Relaxed structures from a DFT study of these cases:
- HfCl4 adsorbed on a full inhibitor layer of trimethoxy(phenyl)silane (bound by SiPh(OMe)3 + H* → SiC8H11O2* + CH4O; 2.5 per nm²) on amorphous HfO2 with 6.7 OH per nm²
- the reaction O-H* + HfCl4 → O-HfCl3* + HCl at a full inhibitor layer of trimethoxy(phenyl)silane (bound by SiPh(OMe)3 + H* → SiC8H11O2* + CH4O; 2.5 per nm²) on amorphous HfO2 with 6.7 OH per nm²
- the reaction HfCl4 → HfCl3* + Cl* at a full inhibitor layer of trimethoxy(phenyl)silane (bound by SiPh(OMe)3 + H* → SiC8H11O2* + CH4O; 2.5 per nm²) on amorphous HfO2 with 6.7 OH per nm²
- HfCl4 adsorbed on a full inhibitor layer of trimethoxy(phenyl)silane (bound by SiPh(OMe)3 + H* → SiC8H11O2* + CH4O; 2.5 per nm²), less one molecule per cell, on amorphous HfO2 with 6.7 OH per nm²
- the reaction O-H* + HfCl4 → O-HfCl3* + HCl at a full inhibitor layer of trimethoxy(phenyl)silane (bound by SiPh(OMe)3 + H* → SiC8H11O2* + CH4O; 2.5 per nm²), less one molecule per cell, on amorphous HfO2 with 6.7 OH per nm²

They can include metastable forms and reference structures, such as a clean host or a free molecule. Learned potentials proposed many of the starting structures, and made any amorphous part.

A slab (C16Cl4H34Hf29O67Si2), relaxed in r2SCAN+rVV10 with the first 49 atoms held:
152
Lattice="11.0452 0 0 -0.3012 10.8186 0 0 0 30" pbc="T T F"
H 3.936 6.808 6
O 4.147 7.473 6.655
H 0.503 1.544 7.021
H 2.618 3.776 7.005
O 1.034 0.885 7.479
O 1.971 3.436 7.627
H 6.892 8.544 7.691
O 1.544 9.102 7.87
O 9.528 8.735 8.066
Hf 3.057 7.979 8.209
H 4.377 10.627 8.22
O 2.018 6.307 8.3
O 4.565 9.685 8.312
O 6.901 8.257 8.61
Hf -0.088 9.996 8.559
O 10.165 4.413 8.75
Hf 2.333 1.742 8.914
O 4.261 1.958 8.916
Hf 1.026 4.792 8.981
H 6.879 6.044 8.958
O 9.872 0.572 9.287
O 6.962 5.309 9.578
O 7.571 2.533 9.751
Hf 8.725 8.243 9.782
O 1.72 0.124 9.932
Hf 5.617 9.168 10.042
O 1.548 3.061 10.13
Hf 8.717 4.309 10.109
O 3.958 7.954 10.117
Hf 5.618 2.347 10.356
O 9.403 6.454 10.389
O 10.53 9.066 10.431
O 5.564 0.263 10.567
Hf 8.797 1.012 10.78
O 7.66 9.826 10.836
O 0.983 5.385 10.872
O 5.046 4.194 10.951
O 6.887 7.56 10.973
O 9.74 2.813 11.216
Hf 6.206 5.764 11.69
O 1.466 8.172 11.661
Hf 0.733 10.249 11.7
Hf -0.152 6.857 11.828
Hf 0.517 3.438 11.92
O 7.726 4.499 11.956
O 4.279 2.079 12.061
O 6.846 1.814 12.203
Hf 3.387 7.977 12.179
O 5.192 9.052 12.168
O 9.92 0.157 12.284
O 0.943 1.464 12.314
O 4.156 6.112 12.329
O 10.304 5.027 12.616
O 2.822 10.173 12.57
Hf 5.167 0.316 12.677
Hf 3.98 4.017 12.668
O 9.427 8.083 12.79
Hf 7.39 8.704 12.751
O 2.101 3.763 13.209
O 6.769 6.877 13.442
O 6.664 10.437 13.534
Hf 7.432 3.114 13.636
O 5.661 4.194 13.628
O 0.45 9.882 13.709
O 0.449 6.763 13.938
Hf 10.761 1.06 13.99
O 3.033 8.076 14.229
O 8.847 1.769 14.282
O -0.066 3.157 14.269
O 4.378 0.38 14.56
O 8.22 4.817 14.627
Hf 10.201 5.1 14.616
Hf 10.178 8.591 14.742
Hf 2.279 10.135 14.712
H 5.734 4.952 14.834
O 7.977 8.749 14.858
O 1.62 1.162 14.964
O 6.498 1.912 15.056
Hf 7.88 0.162 15.19
O 3.143 5.006 15.196
Hf 1.867 3.25 15.26
Hf 7.425 6.73 15.368
Hf 1.979 6.843 15.403
O 9.638 10.521 15.394
O 9.479 6.824 15.567
O 5.858 5.42 15.746
O 0.976 8.576 15.84
O 5.724 8.072 15.988
O 0.735 5.03 16.069
O 3.614 2.752 16.184
Hf 5.066 1.241 16.324
H 4.883 7.686 16.308
H 5.829 8.999 16.325
O 3.07 10.396 16.663
O 6.27 10.686 16.658
Hf 4.378 4.68 16.907
O 3.383 6.77 16.947
O 0.865 2.739 17.093
H 0.218 10.537 17.231
O 5.667 3.026 17.447
Cl 9.047 4.007 17.35
H 1.025 1.889 17.524
H 9.272 8.222 17.45
H 6.588 3.258 17.617
O 7.626 6.997 17.713
H 3.416 7.35 17.727
H 7.729 9.074 17.845
C 8.36 8.206 18.04
Hf 0.267 4.435 18.091
H 9.395 0.08 18.317
Si 2.992 10.306 18.261
C 0.186 10.696 18.303
O 5.434 5.654 18.353
O 4.471 0.658 18.533
Cl 0.25 6.771 18.648
O 3.507 8.856 18.809
C 10.297 0.051 18.919
Cl 2.721 4.368 18.867
Si 6.632 6.458 18.991
H 8.662 8.199 19.087
C 1.371 10.712 19.051
H 5.809 10.598 19.44
H 6.016 1.563 19.519
C 5.448 0.636 19.58
O 6.162 7.861 19.702
H 3.556 7.208 20.016
H 6.049 3.862 20.053
C 3.17 8.225 20.052
Cl 10.892 3.418 20.18
H 2.089 8.201 20.188
C 10.22 0.19 20.297
C 7.486 5.441 20.289
C 1.572 0.071 20.439
H 4.953 0.582 20.553
C 6.886 4.225 20.641
H 9.257 0.332 20.776
H 9.056 6.826 20.836
H 3.637 8.753 20.886
C 6.49 8.35 20.985
H 7.48 8.823 20.986
H 2.468 0.108 21.052
C 0.338 0.2 21.058
C 8.548 5.899 21.081
H 5.754 9.107 21.264
C 7.323 3.499 21.743
H 6.485 7.56 21.739
H 6.84 2.563 22.001
H 0.284 0.34 22.131
C 8.977 5.184 22.19
C 8.362 3.985 22.527
H 9.806 5.554 22.782
H 8.701 3.426 23.391

A slab (C16Cl4H34Hf29O67Si2), relaxed in r2SCAN+rVV10 with the first 49 atoms held:
152
Lattice="11.0452 0 0 -0.3012 10.8186 0 0 0 30" pbc="T T F"
H 3.936 6.808 6
O 4.147 7.473 6.655
H 0.503 1.544 7.021
H 2.618 3.776 7.005
O 1.034 0.885 7.479
O 1.971 3.436 7.627
H 6.892 8.544 7.691
O 1.544 9.102 7.87
O 9.528 8.735 8.066
Hf 3.057 7.979 8.209
H 4.377 10.627 8.22
O 2.018 6.307 8.3
O 4.565 9.685 8.312
O 6.901 8.257 8.61
Hf -0.088 9.996 8.559
O 10.165 4.413 8.75
Hf 2.333 1.742 8.914
O 4.261 1.958 8.916
Hf 1.026 4.792 8.981
H 6.879 6.044 8.958
O 9.872 0.572 9.287
O 6.962 5.309 9.578
O 7.571 2.533 9.751
Hf 8.725 8.243 9.782
O 1.72 0.124 9.932
Hf 5.617 9.168 10.042
O 1.548 3.061 10.13
Hf 8.717 4.309 10.109
O 3.958 7.954 10.117
Hf 5.618 2.347 10.356
O 9.403 6.454 10.389
O 10.53 9.066 10.431
O 5.564 0.263 10.567
Hf 8.797 1.012 10.78
O 7.66 9.826 10.836
O 0.983 5.385 10.872
O 5.046 4.194 10.951
O 6.887 7.56 10.973
O 9.74 2.813 11.216
Hf 6.206 5.764 11.69
O 1.466 8.172 11.661
Hf 0.733 10.249 11.7
Hf -0.152 6.857 11.828
Hf 0.517 3.438 11.92
O 7.726 4.499 11.956
O 4.279 2.079 12.061
O 6.846 1.814 12.203
Hf 3.387 7.977 12.179
O 5.192 9.052 12.168
O 9.923 0.158 12.282
O 0.945 1.466 12.317
O 4.154 6.111 12.329
O 10.305 5.026 12.616
O 2.823 10.173 12.573
Hf 5.163 0.316 12.68
Hf 3.978 4.017 12.666
O 9.427 8.083 12.786
Hf 7.388 8.704 12.75
O 2.099 3.765 13.215
O 6.765 6.877 13.438
O 6.662 10.437 13.533
Hf 7.427 3.113 13.639
O 5.657 4.193 13.626
O 0.451 9.884 13.709
O 0.452 6.765 13.937
Hf 10.761 1.061 13.991
O 3.031 8.075 14.23
O 8.846 1.77 14.281
O -0.068 3.157 14.275
O 4.377 0.378 14.565
O 8.221 4.816 14.628
Hf 10.201 5.101 14.614
Hf 10.176 8.592 14.736
Hf 2.28 10.131 14.716
H 5.73 4.956 14.829
O 7.977 8.747 14.853
O 1.617 1.161 14.976
O 6.492 1.912 15.057
Hf 7.877 0.165 15.188
O 3.136 5.014 15.205
Hf 1.864 3.251 15.265
Hf 7.427 6.729 15.363
Hf 1.977 6.846 15.411
O 9.634 10.521 15.389
O 9.481 6.824 15.559
O 5.857 5.421 15.741
O 0.974 8.583 15.84
O 5.722 8.075 15.985
O 0.729 5.039 16.072
O 3.618 2.756 16.173
Hf 5.064 1.233 16.333
H 4.881 7.69 16.306
H 5.83 8.998 16.335
O 3.086 10.368 16.67
O 6.275 10.691 16.662
Hf 4.381 4.68 16.904
O 3.388 6.779 16.955
O 0.863 2.755 17.105
H 0.164 10.564 17.186
Cl 9.043 4.009 17.364
H 9.283 8.221 17.411
H 0.997 1.897 17.531
O 5.653 3.017 17.458
H 6.567 3.247 17.662
O 7.642 6.988 17.678
H 3.413 7.357 17.737
H 7.738 9.067 17.828
C 8.375 8.199 18.007
Hf 0.258 4.454 18.094
H 9.33 0.14 18.236
O 5.457 5.632 18.346
Si 2.93 10.318 18.266
C 0.118 10.724 18.257
O 4.378 0.7 18.527
Cl 0.269 6.794 18.632
C 10.222 0.101 18.852
Cl 2.723 4.375 18.87
O 3.435 8.883 18.853
Si 6.62 6.503 18.96
H 8.691 8.178 19.05
C 1.291 10.722 19.024
O 6.077 7.927 19.553
H 5.894 1.464 19.678
C 4.839 1.213 19.779
H 4.271 2.108 20.041
H 3.414 7.199 20.013
H 6.138 3.926 20.084
C 3.1 8.24 20.088
C 10.123 0.249 20.229
Cl 10.877 3.489 20.209
C 7.488 5.58 20.317
H 2.026 8.282 20.267
C 1.47 0.076 20.412
H 4.723 0.455 20.558
H 7.444 9.086 20.604
H 9.156 0.415 20.69
C 6.945 4.339 20.68
C 6.451 8.634 20.711
H 8.984 7.047 20.866
H 3.635 8.709 20.917
H 5.732 9.442 20.862
H 2.353 0.085 21.044
C 0.228 0.233 21.009
C 8.517 6.099 21.114
H 6.456 7.991 21.597
C 7.405 3.65 21.796
H 0.158 0.376 22.081
H 6.966 2.693 22.061
C 8.975 5.415 22.233
C 8.414 4.193 22.581
H 9.781 5.832 22.826
H 8.775 3.659 23.453

A slab (C16H34Hf28O67Si2), relaxed in r2SCAN+rVV10 with the first 49 atoms held:
147
Lattice="11.0452 0 0 -0.3012 10.8186 0 0 0 30" pbc="T T F"
H 3.936 6.808 6
O 4.147 7.473 6.655
H 0.503 1.544 7.021
H 2.618 3.776 7.005
O 1.034 0.885 7.479
O 1.971 3.436 7.627
H 6.892 8.544 7.691
O 1.544 9.102 7.87
O 9.528 8.735 8.066
Hf 3.057 7.979 8.209
H 4.377 10.627 8.22
O 2.018 6.307 8.3
O 4.565 9.685 8.312
O 6.901 8.257 8.61
Hf -0.088 9.996 8.559
O 10.165 4.413 8.75
Hf 2.333 1.742 8.914
O 4.261 1.958 8.916
Hf 1.026 4.792 8.981
H 6.879 6.044 8.958
O 9.872 0.572 9.287
O 6.962 5.309 9.578
O 7.571 2.533 9.751
Hf 8.725 8.243 9.782
O 1.72 0.124 9.932
Hf 5.617 9.168 10.042
O 1.548 3.061 10.13
Hf 8.717 4.309 10.109
O 3.958 7.954 10.117
Hf 5.618 2.347 10.356
O 9.403 6.454 10.389
O 10.53 9.066 10.431
O 5.564 0.263 10.567
Hf 8.797 1.012 10.78
O 7.66 9.826 10.836
O 0.983 5.385 10.872
O 5.046 4.194 10.951
O 6.887 7.56 10.973
O 9.74 2.813 11.216
Hf 6.206 5.764 11.69
O 1.466 8.172 11.661
Hf 0.733 10.249 11.7
Hf -0.152 6.857 11.828
Hf 0.517 3.438 11.92
O 7.726 4.499 11.956
O 4.279 2.079 12.061
O 6.846 1.814 12.203
Hf 3.387 7.977 12.179
O 5.192 9.052 12.168
O 9.958 0.162 12.268
O 0.981 1.474 12.34
O 4.174 6.116 12.329
O 10.293 5.026 12.59
O 2.812 10.177 12.56
Hf 5.162 0.31 12.65
Hf 4.004 4.01 12.735
Hf 7.386 8.692 12.744
O 9.411 8.102 12.761
O 2.085 3.825 13.178
O 6.789 6.865 13.476
O 6.679 10.452 13.496
Hf 7.463 3.128 13.636
O 5.738 4.221 13.603
O 0.462 9.91 13.722
O 0.387 6.857 13.89
Hf 10.798 1.071 13.997
O 8.86 1.732 14.246
O 3.02 8.106 14.235
O -0.069 3.151 14.257
O 4.413 0.27 14.548
Hf 10.198 5.141 14.573
Hf 10.162 8.598 14.715
Hf 2.274 10.093 14.716
O 8.271 4.673 14.819
H 5.748 4.965 14.819
O 7.98 8.788 14.824
O 3.187 5.152 14.99
Hf 7.923 0.139 15.131
O 1.58 1.215 15.091
O 6.571 1.865 15.146
Hf 1.87 3.329 15.205
Hf 1.914 6.793 15.349
Hf 7.381 6.761 15.436
O 9.65 10.531 15.409
O 3.878 2.826 15.467
O 9.445 6.855 15.561
O 5.813 5.426 15.734
O 0.726 5.061 15.831
O 0.964 8.576 15.84
Hf 4.983 1.305 16.215
O 6.183 8.02 16.537
O 3.069 10.434 16.669
O 6.287 10.638 16.687
Hf 4.215 4.702 16.763
H 6.155 9.637 16.754
H 5.462 7.597 17.017
O 2.97 6.495 17.137
O 2.369 3.68 17.306
H 0.326 10.448 17.29
O 5.296 3.01 17.507
H 1.708 4.273 17.682
H 3.261 7.208 17.724
H 9.85 5.652 17.804
O 7.818 6.089 17.756
H 9.444 7.355 18.069
H 5.908 3.108 18.243
H 8.395 3.542 18.256
O 5.201 5.676 18.314
C 9.146 6.329 18.284
Si 3.075 10.241 18.252
H 9.197 10.221 18.387
C 0.284 10.405 18.371
O 4.508 0.607 18.537
O 3.689 8.773 18.688
Si 6.65 5.827 18.946
C 10.096 10.268 18.994
H 6 8.734 19.108
C 1.463 10.453 19.126
C 8.086 3.4 19.289
H 7.762 8.668 19.254
H 6.377 0.588 19.393
H 9.157 6.167 19.364
H 9.283 1.638 19.54
C 5.342 0.791 19.675
H 3.945 7.107 19.838
C 6.822 8.418 19.752
C 7.215 4.323 19.883
C 3.499 8.095 19.936
H 5.253 1.819 20.029
C 8.584 2.319 20.006
O 6.761 7.032 20.046
H 2.436 8.005 20.167
C 10.016 10.196 20.38
H 5.056 0.111 20.482
C 1.358 10.435 20.523
H 4.001 8.627 20.749
H 6.768 8.963 20.698
H 9.055 10.061 20.861
C 0.123 10.313 21.148
H 2.249 10.5 21.141
C 6.834 4.107 21.214
C 8.2 2.128 21.328
H 6.171 4.814 21.702
H 8.602 1.295 21.892
C 7.312 3.015 21.928
H 0.063 10.29 22.23
H 7.011 2.867 22.959

A slab (C16H34Hf28O67Si2), relaxed in r2SCAN+rVV10 with the first 49 atoms held:
147
Lattice="11.0452 0 0 -0.3012 10.8186 0 0 0 30" pbc="T T F"
H 3.936 6.808 6
O 4.147 7.473 6.655
H 0.503 1.544 7.021
H 2.618 3.776 7.005
O 1.034 0.885 7.479
O 1.971 3.436 7.627
H 6.892 8.544 7.691
O 1.544 9.102 7.87
O 9.528 8.735 8.066
Hf 3.057 7.979 8.209
H 4.377 10.627 8.22
O 2.018 6.307 8.3
O 4.565 9.685 8.312
O 6.901 8.257 8.61
Hf -0.088 9.996 8.559
O 10.165 4.413 8.75
Hf 2.333 1.742 8.914
O 4.261 1.958 8.916
Hf 1.026 4.792 8.981
H 6.879 6.044 8.958
O 9.872 0.572 9.287
O 6.962 5.309 9.578
O 7.571 2.533 9.751
Hf 8.725 8.243 9.782
O 1.72 0.124 9.932
Hf 5.617 9.168 10.042
O 1.548 3.061 10.13
Hf 8.717 4.309 10.109
O 3.958 7.954 10.117
Hf 5.618 2.347 10.356
O 9.403 6.454 10.389
O 10.53 9.066 10.431
O 5.564 0.263 10.567
Hf 8.797 1.012 10.78
O 7.66 9.826 10.836
O 0.983 5.385 10.872
O 5.046 4.194 10.951
O 6.887 7.56 10.973
O 9.74 2.813 11.216
Hf 6.206 5.764 11.69
O 1.466 8.172 11.661
Hf 0.733 10.249 11.7
Hf -0.152 6.857 11.828
Hf 0.517 3.438 11.92
O 7.726 4.499 11.956
O 4.279 2.079 12.061
O 6.846 1.814 12.203
Hf 3.387 7.977 12.179
O 5.192 9.052 12.168
O 9.966 0.17 12.257
O 0.989 1.481 12.34
O 4.177 6.116 12.33
O 2.804 10.174 12.549
Hf 5.163 0.304 12.636
O 10.292 5.035 12.59
Hf 4.015 4 12.749
O 9.408 8.106 12.778
Hf 7.382 8.687 12.759
O 2.082 3.874 13.166
O 6.786 6.861 13.489
O 6.68 10.454 13.51
Hf 7.478 3.134 13.621
O 5.76 4.237 13.588
O 0.46 9.911 13.722
O 0.378 6.872 13.903
Hf 10.79 1.07 13.989
O -0.075 3.157 14.235
O 3.029 8.116 14.236
O 8.852 1.725 14.253
O 4.398 0.241 14.52
Hf 10.201 5.153 14.573
Hf 10.151 8.603 14.732
Hf 2.257 10.093 14.735
O 8.275 4.679 14.816
H 5.739 4.932 14.826
O 7.964 8.775 14.843
O 3.187 5.199 15.005
O 1.584 1.229 15.079
O 6.567 1.887 15.136
Hf 7.916 0.135 15.153
Hf 1.863 3.334 15.166
O 3.888 2.87 15.33
Hf 1.916 6.807 15.344
O 9.64 10.526 15.361
Hf 7.386 6.72 15.45
O 9.449 6.855 15.603
O 5.808 5.374 15.75
O 0.726 5.058 15.819
O 1.001 8.613 15.841
Hf 4.94 1.334 16.119
O 6.256 7.936 16.642
O 3.119 10.565 16.721
O 6.193 10.662 16.671
Hf 4.183 4.733 16.778
H 6.071 9.682 16.798
H 5.521 7.501 17.091
O 2.918 6.489 17.159
O 2.336 3.676 17.274
H 9.552 4.696 17.527
O 5.032 2.895 17.586
H 1.664 4.31 17.555
O 7.777 5.727 17.746
H 3.058 7.196 17.813
H 9.731 6.396 17.994
C 9.139 5.495 18.147
H 1.132 1.929 18.231
Si 2.557 10.345 18.223
C 0.48 1.068 18.33
H 9.742 2.259 18.284
O 5.16 5.681 18.322
C 9.298 0.159 18.447
H 8.222 0.297 18.437
C 10.148 1.255 18.35
C 0.73 10.603 18.403
H 5.43 2.887 18.463
H 0.26 8.506 18.527
C -0.143 9.512 18.505
C 9.526 9.693 18.527
H 8.867 8.832 18.591
O 2.925 8.803 18.709
H 7.616 2.919 18.765
Si 6.616 5.787 18.966
O 3.755 0.556 19.131
H 9.186 5.19 19.195
H 5.243 8.308 19.248
H 6.825 9.088 19.188
H 3.115 2.467 19.594
C 7.296 3.099 19.789
C 6.206 8.388 19.752
O 6.849 7.128 19.862
C 3.35 1.522 20.091
C 2.766 8.454 20.087
C 6.885 4.385 20.169
H 3.136 7.437 20.221
H 7.638 1.062 20.39
H 1.714 8.497 20.384
H 2.472 1.188 20.651
C 7.31 2.046 20.7
H 3.346 9.128 20.724
H 4.179 1.679 20.784
H 6.053 8.783 20.759
C 6.499 4.575 21.503
H 6.191 5.563 21.826
C 6.911 2.26 22.014
C 6.509 3.528 22.416
H 6.923 1.44 22.722
H 6.205 3.701 23.441

A slab (C16Cl4H34Hf29O67Si2), relaxed in r2SCAN+rVV10 with the first 49 atoms held:
152
Lattice="11.0452 0 0 -0.3012 10.8186 0 0 0 30" pbc="T T F"
H 3.936 6.808 6
O 4.147 7.473 6.655
H 0.503 1.544 7.021
H 2.618 3.776 7.005
O 1.034 0.885 7.479
O 1.971 3.436 7.627
H 6.892 8.544 7.691
O 1.544 9.102 7.87
O 9.528 8.735 8.066
Hf 3.057 7.979 8.209
H 4.377 10.627 8.22
O 2.018 6.307 8.3
O 4.565 9.685 8.312
O 6.901 8.257 8.61
Hf -0.088 9.996 8.559
O 10.165 4.413 8.75
Hf 2.333 1.742 8.914
O 4.261 1.958 8.916
Hf 1.026 4.792 8.981
H 6.879 6.044 8.958
O 9.872 0.572 9.287
O 6.962 5.309 9.578
O 7.571 2.533 9.751
Hf 8.725 8.243 9.782
O 1.72 0.124 9.932
Hf 5.617 9.168 10.042
O 1.548 3.061 10.13
Hf 8.717 4.309 10.109
O 3.958 7.954 10.117
Hf 5.618 2.347 10.356
O 9.403 6.454 10.389
O 10.53 9.066 10.431
O 5.564 0.263 10.567
Hf 8.797 1.012 10.78
O 7.66 9.826 10.836
O 0.983 5.385 10.872
O 5.046 4.194 10.951
O 6.887 7.56 10.973
O 9.74 2.813 11.216
Hf 6.206 5.764 11.69
O 1.466 8.172 11.661
Hf 0.733 10.249 11.7
Hf -0.152 6.857 11.828
Hf 0.517 3.438 11.92
O 7.726 4.499 11.956
O 4.279 2.079 12.061
O 6.846 1.814 12.203
Hf 3.387 7.977 12.179
O 5.192 9.052 12.168
O 9.972 0.173 12.251
O 0.986 1.495 12.348
O 4.16 6.118 12.337
O 2.799 10.173 12.543
Hf 5.176 0.303 12.65
O 10.305 5.035 12.615
Hf 4.006 3.977 12.748
O 9.429 8.099 12.792
Hf 7.386 8.702 12.76
O 2.071 3.882 13.197
O 6.778 6.886 13.479
O 6.693 10.465 13.508
Hf 7.459 3.128 13.617
O 5.757 4.267 13.553
O 0.453 9.915 13.717
O 0.42 6.82 13.933
Hf 10.781 1.08 13.988
O 8.862 1.748 14.227
O -0.06 3.176 14.319
O 3.038 8.143 14.262
O 4.375 0.284 14.51
Hf 10.184 5.132 14.601
O 8.261 4.719 14.727
Hf 2.248 10.139 14.725
H 5.735 4.966 14.761
Hf 10.144 8.614 14.75
O 7.971 8.793 14.849
O 1.585 1.24 15.065
O 6.573 1.896 15.141
O 3.124 5.258 15.063
Hf 7.927 0.163 15.179
O 3.93 2.875 15.24
Hf 1.906 3.284 15.205
Hf 1.899 6.89 15.324
Hf 7.368 6.759 15.445
O 9.658 10.536 15.357
O 9.439 6.85 15.574
O 5.8 5.399 15.692
O 0.971 8.644 15.852
O 0.641 5.063 16.043
Hf 4.968 1.301 16.169
O 6.149 7.983 16.532
O 6.07 10.53 16.473
H 5.993 9.516 16.561
Hf 4.215 4.7 16.734
O 2.989 10.596 16.672
H 7.645 3.858 16.918
H 5.483 7.636 17.137
O 2.435 3.671 17.226
H 9.231 4.65 17.157
O 2.602 6.386 17.333
O 5.236 2.998 17.469
C 8.235 4.503 17.567
O 7.619 5.805 17.668
Cl 8.506 0.971 17.847
H 2.905 7.133 17.888
H 9.601 1.713 17.993
Hf 1.139 4.91 18.117
O 5.008 5.719 18.295
Si 3.056 10.356 18.258
H 5.426 2.956 18.412
O 4.657 0.56 18.512
H 8.344 4.057 18.548
O 3.439 8.786 18.58
H 0.278 9.425 18.635
Cl 10.846 2.993 18.731
Cl 10.679 6.726 18.655
H 8.18 8.623 18.803
Si 6.469 5.991 18.893
H 5.907 10.278 19.33
C 1.992 0.068 19.368
O 6.519 7.538 19.399
C 0.469 10.199 19.372
C 5.63 0.36 19.542
H 6.297 1.221 19.569
C 7.709 8.242 19.715
H 3.865 7.309 19.939
C 3.39 8.286 19.939
Cl 2.27 4.923 20.238
H 8.432 7.616 20.244
C 2.203 1.064 20.329
H 3.123 1.641 20.319
C 6.843 4.813 20.284
H 2.353 8.196 20.265
H 9.608 9.953 20.317
C 10.547 10.491 20.324
H 4.801 4.129 20.403
H 7.443 9.082 20.359
H 5.137 0.273 20.513
H 8.95 5.269 20.473
H 3.935 8.944 20.617
C 5.805 4.031 20.808
C 8.116 4.693 20.863
C 0.04 0.646 21.288
C 1.238 1.35 21.285
C 6.03 3.156 21.867
C 8.344 3.813 21.912
H 10.327 0.867 22.031
H 1.413 2.138 22.009
H 5.209 2.569 22.264
H 9.34 3.728 22.332
C 7.301 3.041 22.416
H 7.479 2.357 23.237

A slab (C16Cl3H33Hf29O67Si2), relaxed in r2SCAN+rVV10 with the first 49 atoms held:
150
Lattice="11.0452 0 0 -0.3012 10.8186 0 0 0 30" pbc="T T F"
H 3.936 6.808 6
O 4.147 7.473 6.655
H 0.503 1.544 7.021
H 2.618 3.776 7.005
O 1.034 0.885 7.479
O 1.971 3.436 7.627
H 6.892 8.544 7.691
O 1.544 9.102 7.87
O 9.528 8.735 8.066
Hf 3.057 7.979 8.209
H 4.377 10.627 8.22
O 2.018 6.307 8.3
O 4.565 9.685 8.312
O 6.901 8.257 8.61
Hf -0.088 9.996 8.559
O 10.165 4.413 8.75
Hf 2.333 1.742 8.914
O 4.261 1.958 8.916
Hf 1.026 4.792 8.981
H 6.879 6.044 8.958
O 9.872 0.572 9.287
O 6.962 5.309 9.578
O 7.571 2.533 9.751
Hf 8.725 8.243 9.782
O 1.72 0.124 9.932
Hf 5.617 9.168 10.042
O 1.548 3.061 10.13
Hf 8.717 4.309 10.109
O 3.958 7.954 10.117
Hf 5.618 2.347 10.356
O 9.403 6.454 10.389
O 10.53 9.066 10.431
O 5.564 0.263 10.567
Hf 8.797 1.012 10.78
O 7.66 9.826 10.836
O 0.983 5.385 10.872
O 5.046 4.194 10.951
O 6.887 7.56 10.973
O 9.74 2.813 11.216
Hf 6.206 5.764 11.69
O 1.466 8.172 11.661
Hf 0.733 10.249 11.7
Hf -0.152 6.857 11.828
Hf 0.517 3.438 11.92
O 7.726 4.499 11.956
O 4.279 2.079 12.061
O 6.846 1.814 12.203
Hf 3.387 7.977 12.179
O 5.192 9.052 12.168
O 9.966 0.17 12.261
O 0.985 1.488 12.342
O 4.165 6.121 12.334
Hf 5.168 0.304 12.642
O 10.296 5.039 12.607
O 2.8 10.18 12.552
Hf 4.016 3.977 12.763
O 9.43 8.101 12.788
Hf 7.392 8.693 12.75
O 2.079 3.891 13.184
O 6.784 6.889 13.486
O 6.692 10.461 13.485
Hf 7.464 3.145 13.609
O 5.77 4.29 13.556
O 0.451 9.916 13.723
O 0.409 6.83 13.932
Hf 10.789 1.08 13.991
O 8.869 1.758 14.215
O -0.05 3.173 14.273
O 3.026 8.134 14.258
O 4.426 0.239 14.527
Hf 10.177 5.13 14.589
O 8.262 4.711 14.745
Hf 2.263 10.124 14.727
H 5.741 4.993 14.774
Hf 10.144 8.621 14.752
O 7.978 8.808 14.834
O 1.605 1.229 15.047
O 3.144 5.272 15.048
Hf 7.927 0.17 15.121
O 6.582 1.906 15.125
O 3.942 2.868 15.177
Hf 1.91 3.264 15.182
Hf 1.885 6.875 15.336
O 9.645 10.554 15.391
Hf 7.36 6.788 15.462
O 9.434 6.857 15.573
O 5.799 5.428 15.703
O 0.975 8.646 15.856
O 0.663 5.062 15.984
Hf 4.973 1.331 16.153
O 6.171 8.057 16.539
O 6.235 10.661 16.602
Hf 4.196 4.738 16.737
H 6.121 9.658 16.695
O 3.033 10.597 16.661
H 7.67 3.898 17.055
H 9.203 4.803 17.138
H 5.48 7.727 17.124
O 2.466 3.637 17.185
O 2.555 6.312 17.338
O 5.233 3.025 17.457
C 8.257 4.616 17.629
O 7.572 5.885 17.7
H 2.84 7.022 17.94
Cl 10.707 2.781 18
Hf 1.043 4.742 18.055
O 4.955 5.77 18.302
H 0.252 9.543 18.266
Si 3.064 10.37 18.253
H 5.312 2.935 18.413
O 4.657 0.584 18.534
H 8.465 4.236 18.622
O 3.456 8.809 18.592
Cl 10.707 6.639 18.676
H 8.053 8.679 18.694
Si 6.408 6.043 18.914
C 0.373 10.284 19.051
C 1.919 0.08 19.248
H 6.543 0.988 19.253
O 6.465 7.585 19.437
H 5.752 10.101 19.351
C 5.714 0.312 19.464
C 7.68 8.286 19.646
H 9.373 10.166 19.67
C 10.336 10.626 19.848
H 3.724 7.284 19.941
C 3.322 8.295 19.938
H 8.458 7.657 20.086
Cl 2.092 4.656 20.214
H 2.271 8.279 20.231
C 2.042 1.041 20.258
H 4.726 4.129 20.33
C 6.758 4.853 20.301
H 7.482 9.115 20.329
H 2.986 1.557 20.403
H 5.363 0.486 20.484
H 8.842 5.36 20.598
H 3.894 8.9 20.644
C 5.715 4.046 20.773
C 10.78 0.75 20.86
C 8.005 4.758 20.939
C 0.96 1.371 21.064
H 9.927 1.018 21.474
H 1.069 2.13 21.829
C 5.91 3.168 21.836
C 8.204 3.876 21.993
H 5.082 2.567 22.196
C 7.157 3.076 22.442
H 9.178 3.813 22.463
H 7.311 2.391 23.268
